Relaxed structures from a DFT study of these cases:
- the reaction Hf* + 4 Cl* → Hf vacancy + HfCl4(g) at a top Hf atom (originally bonded to 4 O and 3 Cl) on chlorinated monoclinic HfO2(-111), with 9.2 Cl per nm²
- the reaction Hf* + 4 Cl* + 2 PMe3(g) → Hf vacancy + HfCl4(PMe3)2(g) at a top Hf atom (originally bonded to 4 O and 3 Cl) on chlorinated monoclinic HfO2(-111), with 9.2 Cl per nm²

They can include metastable forms and reference structures, such as a clean host or a free molecule. Learned potentials proposed many of the starting structures, and made any amorphous part.

A molecule (C6Cl4H18HfP2), relaxed in r2SCAN+rVV10:
31
C6Cl4H18HfP2
Hf -1.735 0.192 -0.631
Cl -0.634 -1.233 -2.227
Cl -3.672 -1.117 -0.218
Cl -1.652 1.486 1.396
Cl -2.67 1.818 -2.086
P 0.55 1.703 -1.153
C 2.16 1.203 -0.457
C 0.908 1.832 -2.932
C 0.4 3.439 -0.633
H 2.409 0.199 -0.802
H 2.947 1.892 -0.772
H 2.108 1.198 0.631
H 0.022 2.204 -3.445
H 1.141 0.844 -3.326
H 1.746 2.509 -3.109
H 1.262 4.021 -0.964
H -0.511 3.857 -1.063
H 0.315 3.487 0.452
P -0.65 -1.691 1.116
C -0.775 -3.399 0.502
C 1.095 -1.568 1.634
C -1.533 -1.757 2.706
H -0.162 -3.509 -0.391
H -0.453 -4.111 1.264
H -1.812 -3.599 0.229
H 1.261 -0.61 2.126
H 1.744 -1.633 0.761
H 1.349 -2.372 2.326
H -1.149 -2.567 3.328
H -1.415 -0.806 3.223
H -2.594 -1.912 2.514

A molecule (C6Cl4H18HfP2), relaxed in r2SCAN+rVV10:
31
C6Cl4H18HfP2
Hf 0.271 0.017 -0.003
Cl 2.561 0.222 0.664
Cl -2.054 -0.09 -0.687
Cl -0.392 -0.044 2.315
Cl 0.946 -0.015 -2.308
P -0.128 2.71 -0.052
C -1.49 3.243 1.023
C 1.287 3.73 0.457
C -0.58 3.331 -1.698
H -1.26 2.973 2.053
H -2.396 2.713 0.728
H -1.65 4.32 0.947
H 1.042 4.793 0.418
H 2.132 3.523 -0.199
H 1.576 3.457 1.472
H -0.783 4.403 -1.671
H -1.466 2.796 -2.04
H 0.23 3.124 -2.395
P 0.202 -2.704 0.053
C -1.215 -3.358 0.981
C 1.652 -3.484 0.824
C 0.067 -3.481 -1.583
H -1.161 -3 2.008
H -1.222 -4.449 0.965
H -2.133 -2.975 0.536
H 1.751 -3.115 1.844
H 1.554 -4.571 0.835
H 2.549 -3.2 0.274
H -0.821 -3.092 -2.083
H 0.935 -3.211 -2.182
H -0.005 -4.567 -1.498
